Relaxed crystal structures

RbBiF4 (Cmc21), relaxed in r2SCAN:
{"group": "Cmc2_1", "cell": {"a": 4.522, "b": 17.955, "c": 6.322}, "sites": [["Rb", "4a", 0.5, 0.318, 0.47], ["Bi", "4a", 0, 0.4118, 0.007], ["F", "4a", 0, 0.3295, 0.7517], ["F", "4a", 0, 0.3148, 0.1964], ["F", "4a", 0, 0.4609, 0.3356], ["F", "4a", 0.5, 0.3984, 0.0337]]}

Rb2BiF5 (P4mm), relaxed in r2SCAN:
{"group": "P4mm", "cell": {"a": 6.706, "c": 4.706}, "sites": [["Bi", "1a", 0, 0, 0.02], ["Rb", "2c", 0.5, 0, 0.6124], ["F", "1a", 0, 0, 0.5623], ["F", "4d", 0.2285, 0.2285, 0.9298]]}

Rb2BiF5 (P4/mmm), relaxed in r2SCAN:
{"group": "P4/mmm", "cell": {"a": 6.575, "c": 4.487}, "sites": [["Bi", "1a", 0, 0, 0], ["Rb", "2e", 0, 0.5, 0.5], ["F", "1b", 0, 0, 0.5], ["F", "4j", 0.2393, 0.2393, 0]]}

LiBiF4 (P21/c), relaxed in r2SCAN:
{"group": "P2_1/c", "cell": {"a": 5.529, "b": 5.172, "c": 6.344, "beta": 112.31}, "sites": [["Bi", "2a", 0, 0, 0], ["Li", "2d", 0.5, 0, 0.5], ["F", "4e", 0.8562, 0.3603, 0.1287], ["F", "4e", 0.381, 0.2938, 0.658]]}

NaBiF4 (I41/a), relaxed in r2SCAN:
{"group": "I4_1/a", "origin": 2, "cell": {"a": 5.549, "c": 11.091}, "sites": [["Na", "4a", 0, 0.25, 0.125], ["Bi", "4b", 0, 0.25, 0.625], ["F", "16f", 0.2372, 0.9887, 0.2424]]}

RbBi2F7 (C2/m), relaxed in r2SCAN:
{"group": "C2/m", "cell": {"a": 11.565, "b": 7.215, "c": 4.506, "beta": 97.16}, "sites": [["Rb", "2a", 0, 0, 0], ["Bi", "4i", 0.306, 0, 0.5595], ["F", "2d", 0, 0.5, 0.5], ["F", "4i", 0.2626, 0, 0.0866], ["F", "8j", 0.1444, 0.1885, 0.5147]]}

RbBi2F7 (Cmm2), relaxed in PBE:
{"group": "Cmm2", "cell": {"a": 7.377, "b": 11.602, "c": 4.552}, "sites": [["Rb", "2a", 0, 0, 0], ["Bi", "4e", 0, 0.3062, 0.4779], ["F", "2b", 0, 0.5, 0.3362], ["F", "4e", 0, 0.272, 0.0025], ["F", "8f", 0.1865, 0.1434, 0.4832]]}

RbBi2F7 (Cmm2), relaxed in PBE0:
{"group": "Cmm2", "cell": {"a": 7.308, "b": 11.338, "c": 4.515}, "sites": [["Rb", "2a", 0, 0, 0], ["Bi", "4e", 0, 0.3067, 0.4773], ["F", "2b", 0, 0.5, 0.3012], ["F", "4e", 0, 0.2666, 0.0148], ["F", "8f", 0.1853, 0.1439, 0.4816]]}
